Relaxed structures: Im-3m Nb(110) on P4/mmm TiAl(101)

5 cells of Nb(110) on 3 of TiAl(101), with [1-1-3] along [1-1-1]; the film is strained by +4.3% and +3.8% in the plane and −5.7% along its normal. The learned potential PET-MAD placed the film on the substrate, for up to three pairs of terminations. DFT then relaxed up to 6 Å on each side of the interface, with the rest of the substrate held and the rest of the film rigid, and the same atoms of each slab alone.

The interface (Al15Nb25Ti15), relaxed in r2SCAN+rVV10:
55
Lattice="2.8062 4.9365 0 -5.6124 4.9365 0 0 0 33.6" pbc="T T F"
Al -4.211 5.988 6.622
Al -1.405 5.988 6.622
Al 1.401 5.988 6.622
Ti -2.808 3.506 6.743
Ti -0.001 3.506 6.743
Ti -2.808 8.443 6.743
Ti -0.001 0.156 9.023
Al -1.402 2.625 8.999
Al 1.404 2.625 8.999
Ti -2.807 5.093 9.023
Ti -0.001 5.093 9.023
Al -1.402 7.562 8.999
Ti 0 1.746 11.312
Al -4.209 4.214 11.312
Al -1.403 4.214 11.312
Al 1.403 4.214 11.312
Ti -2.806 6.683 11.312
Ti 0 6.683 11.312
Ti -2.788 3.315 13.634
Ti -0.004 3.308 13.598
Al -4.226 5.767 13.614
Al -1.391 5.794 13.598
Al 1.418 5.785 13.609
Ti -2.808 8.211 13.633
Ti 0.002 4.901 15.828
Ti -2.754 5.036 15.876
Ti -2.838 9.668 15.854
Al 1.289 2.361 15.978
Al -1.278 7.428 15.982
Al -1.4 2.44 16.081
Nb 0.076 0.655 18.251
Nb 0.049 3.529 18.295
Nb -2.879 4.258 18.3
Nb -0.048 6.298 18.279
Nb -2.803 7.376 18.312
Nb -1.397 2.443 20.497
Nb 1.426 4.43 20.501
Nb -1.423 5.395 20.505
Nb -4.207 6.4 20.47
Nb -1.4 8.363 20.469
Nb 0 0.467 22.674
Nb 0 3.429 22.674
Nb -2.806 4.417 22.674
Nb 0 6.391 22.674
Nb -2.806 7.379 22.674
Nb -1.404 2.441 24.912
Nb 1.402 4.415 24.912
Nb -1.404 5.402 24.912
Nb -4.21 6.39 24.912
Nb -1.404 8.364 24.912
Nb -0.003 0.462 27.015
Nb -0.003 3.424 27.015
Nb -2.809 4.412 27.015
Nb -0.003 6.386 27.015
Nb -2.809 7.373 27.015

The strained slab of Im-3m Nb(110) alone (Nb25), relaxed in r2SCAN+rVV10:
25
Lattice="2.8062 4.9365 0 -5.6124 4.9365 0 0 0 22.4" pbc="T T F"
Nb 0.005 0.436 6.882
Nb 0.004 3.403 6.882
Nb -2.803 4.389 6.881
Nb 0.003 6.363 6.882
Nb -2.802 7.352 6.881
Nb -1.395 2.416 8.99
Nb 1.411 4.391 8.991
Nb -1.395 5.378 8.99
Nb -4.201 6.366 8.99
Nb -1.395 8.34 8.99
Nb 0.012 0.444 11.201
Nb 0.012 3.406 11.201
Nb -2.795 4.393 11.201
Nb 0.012 6.368 11.201
Nb -2.795 7.355 11.201
Nb -1.393 2.417 13.438
Nb 1.413 4.392 13.438
Nb -1.393 5.379 13.438
Nb -4.199 6.366 13.438
Nb -1.393 8.341 13.438
Nb 0.008 0.439 15.542
Nb 0.008 3.401 15.542
Nb -2.798 4.388 15.542
Nb 0.008 6.363 15.542
Nb -2.798 7.35 15.542
